Relaxed structures from a DFT study of interstitial H at the coherent twin boundary on (111) in GaAs (F-43m); a rotation twin

They can include metastable forms, forms that only their symmetry keeps from distorting, and reference structures, such as a clean host or a free molecule. Many lattices were held, and may come from another functional. Learned potentials proposed many of the starting structures, and made any amorphous part.

A periodic cell with the fault and a point defect at one site (120 As, 120 Ga and 1 H atoms, charge +1), relaxed in r2SCAN:
241
Lattice="12.0318 -6.9465 0 0 13.8931 0 0 0 32.7749" pbc="T T T"
As 10.022 -3.467 2.428
As -0.001 0.003 2.428
As 4.011 0.002 2.43
As 8.022 0.003 2.428
As 12.027 0.006 2.427
As 2.003 3.477 2.43
As 6.018 3.478 2.429
As 10.031 3.48 2.428
As 4.01 6.95 2.428
As 8.025 6.953 2.428
As 2.005 10.418 2.428
As 6.016 10.418 2.428
Ga 8.021 -4.627 3.246
Ga 12.026 -4.626 3.232
Ga 6.018 -1.16 3.231
Ga 10.026 -1.153 3.244
Ga 4.011 2.319 3.234
Ga 8.027 2.321 3.231
Ga 2.001 5.796 3.232
Ga 6.021 5.796 3.232
Ga 10.028 5.793 3.244
Ga 0 9.265 3.246
Ga 4.011 9.264 3.244
Ga 2.004 12.733 3.232
As 8.021 -4.628 5.706
As 12.017 -4.622 5.689
As 6.019 -1.171 5.688
As 10.024 -1.153 5.704
As 4.012 2.319 5.702
As 8.038 2.325 5.688
As 1.993 5.802 5.689
As 6.03 5.802 5.688
As 10.03 5.794 5.704
As 0.001 9.266 5.706
As 4.011 9.262 5.704
As 2.004 12.722 5.689
Ga 10.024 -5.786 6.529
Ga 4.012 -2.316 6.518
Ga 8.025 -2.315 6.529
Ga 12.03 -2.311 6.517
Ga 1.98 1.146 6.471
Ga 6.044 1.145 6.47
Ga 10.032 1.16 6.529
Ga 8.026 4.636 6.517
Ga 4.012 4.665 6.47
Ga 2.005 8.111 6.529
Ga 6.018 8.111 6.529
Ga -0.001 11.578 6.529
As 10.029 -5.784 9.004
As 8.019 -2.314 9.004
As 12.017 -2.305 8.992
As 1.942 1.122 8.957
As 6.081 1.124 8.956
As 10.027 1.163 9.004
As 8.039 4.642 8.992
As 4.012 4.707 8.957
As 2.005 8.104 9.004
As 6.019 8.104 9.004
As 0.006 11.579 9.004
As 4.012 11.562 8.992
Ga 4.01 2.318 9.25
Ga 8.022 -4.629 9.832
Ga 12.013 -4.602 9.831
Ga 6.002 -1.186 9.831
Ga 10.015 -1.149 9.833
Ga 8.041 2.346 9.831
Ga 1.973 5.793 9.83
Ga 6.052 5.792 9.831
Ga 10.041 5.798 9.833
Ga 4.012 9.249 9.833
Ga 0.001 9.264 9.832
Ga 2.022 12.707 9.832
H 4.031 2.292 11.128
As 8.024 -4.63 12.285
As 12.025 -4.635 12.285
As 6.026 -1.161 12.285
As 10.028 -1.157 12.285
As 8.033 2.312 12.285
As 2.008 5.8 12.284
As 6.02 5.8 12.285
As 10.03 5.79 12.285
As 0.003 9.262 12.285
As 4.013 9.262 12.285
As 2.001 12.731 12.286
As 4.015 2.315 12.664
Ga 10.021 -3.469 13.113
Ga 8.028 -0.002 13.117
Ga 12.027 0.005 13.112
Ga 10.037 3.478 13.112
Ga 12.03 6.945 13.117
Ga 4.013 6.952 13.118
Ga 8.031 6.953 13.113
Ga 2.007 10.412 13.113
Ga 6.019 10.413 13.112
Ga 4.013 -0.101 13.183
Ga 1.92 3.524 13.175
Ga 6.107 3.525 13.178
As 6.018 -3.475 15.565
As 10.027 -3.472 15.565
As 0.001 -0.001 15.566
As 4.013 -0.02 15.618
As 8.026 -0.001 15.566
As 1.992 3.483 15.612
As 6.036 3.483 15.614
As 10.031 3.475 15.565
As 0.001 6.947 15.565
As 4.013 6.95 15.566
As 8.026 6.947 15.565
As 2.008 10.418 15.565
Ga 10.028 -5.786 16.388
Ga 8.021 -2.318 16.388
Ga 12.014 -2.304 16.412
Ga 1.997 1.152 16.402
Ga 6.029 1.152 16.402
Ga 10.03 1.161 16.388
Ga 4.013 4.643 16.401
Ga 8.044 4.643 16.413
Ga 2.004 8.104 16.388
Ga 6.022 8.105 16.388
Ga 0.004 11.576 16.388
Ga 4.012 11.553 16.414
As 10.028 -5.787 18.838
As 8.022 -2.315 18.838
As 2.005 1.158 18.849
As 6.02 1.158 18.849
As 10.028 1.159 18.838
As 4.012 4.634 18.848
As 2.007 8.104 18.838
As 6.018 8.104 18.838
As 0.003 11.578 18.838
As 12.027 -2.311 18.855
As 8.031 4.636 18.856
As 4.012 11.569 18.857
Ga 8.022 -4.63 19.658
Ga 12.03 -4.63 19.663
Ga 6.019 -1.16 19.663
Ga 10.021 -1.153 19.665
Ga 4.012 2.316 19.661
Ga 8.026 2.317 19.663
Ga 2.005 5.792 19.663
Ga 6.019 5.792 19.663
Ga 10.035 5.794 19.666
Ga 0.001 9.263 19.657
Ga 4.012 9.254 19.666
Ga 2.005 12.733 19.663
As 8.022 -4.63 22.107
As 2.006 -1.157 22.111
As 6.017 -1.158 22.111
As 10.024 -1.155 22.112
As 0 2.317 22.111
As 4.011 2.317 22.109
As 8.023 2.317 22.111
As 2.005 5.791 22.111
As 6.017 5.791 22.111
As 10.031 5.792 22.113
As 0.001 9.263 22.107
As 4.011 9.259 22.113
Ga 6.016 -3.474 22.932
Ga 10.025 -3.472 22.931
Ga 0.002 0.002 22.935
Ga 4.011 0.001 22.931
Ga 8.02 0.002 22.934
Ga 2.005 3.475 22.931
Ga 6.016 3.474 22.931
Ga 10.028 3.475 22.931
Ga -0.001 6.949 22.931
Ga 4.011 6.945 22.935
Ga 8.022 6.948 22.931
Ga 2.005 10.419 22.931
As 6.016 -3.472 25.397
As 10.027 -3.471 25.397
As 0.001 0.003 25.399
As 4.011 0.002 25.396
As 8.021 0.002 25.399
As 2.006 3.475 25.396
As 6.016 3.475 25.396
As 10.027 3.475 25.396
As 0 6.949 25.396
As 4.011 6.947 25.399
As 8.022 6.949 25.396
As 2.006 10.421 25.396
Ga 8.022 -4.629 26.213
Ga 2.007 -1.156 26.213
Ga 6.016 -1.156 26.214
Ga 10.027 -1.155 26.214
Ga 0.001 2.318 26.214
Ga 4.011 2.318 26.213
Ga 8.022 2.319 26.213
Ga 2.005 5.791 26.214
Ga 6.017 5.79 26.214
Ga 10.027 5.791 26.214
Ga 0.001 9.264 26.213
Ga 4.011 9.264 26.214
As 8.021 -4.628 28.665
As 2.006 -1.155 28.666
As 6.015 -1.155 28.666
As 10.026 -1.155 28.666
As 0 2.319 28.666
As 4.01 2.318 28.665
As 8.021 2.319 28.665
As 2.005 5.791 28.666
As 6.016 5.791 28.666
As 10.026 5.792 28.666
As 0 9.265 28.665
As 4.01 9.264 28.666
Ga 10.027 -5.785 29.477
Ga 4.011 -2.313 29.479
Ga 8.021 -2.313 29.477
Ga 2.005 1.161 29.478
Ga 6.016 1.161 29.478
Ga 10.026 1.161 29.477
Ga 0 4.634 29.479
Ga 4.011 4.634 29.478
Ga 8.022 4.634 29.479
Ga 2.005 8.107 29.478
Ga 6.016 8.107 29.477
Ga 0.001 11.581 29.477
As 10.027 -5.784 31.933
As 4.01 -2.313 31.936
As 8.019 -2.312 31.933
As 2.005 1.161 31.934
As 6.016 1.161 31.934
As 10.025 1.162 31.933
As -0.001 4.634 31.936
As 4.01 4.635 31.934
As 8.021 4.635 31.936
As 2.004 8.106 31.933
As 6.016 8.106 31.933
As 0.001 11.581 31.933
Ga 6.016 -3.472 32.745
Ga 10.024 -3.469 32.745
Ga 0 0.003 32.745
Ga 4.011 0.004 32.746
Ga 8.022 0.003 32.745
Ga 12.03 0.004 32.744
Ga 2.006 3.477 32.746
Ga 6.016 3.477 32.745
Ga 10.029 3.478 32.745
Ga 4.011 6.95 32.746
Ga 8.023 6.951 32.745
Ga 2.005 10.421 32.745
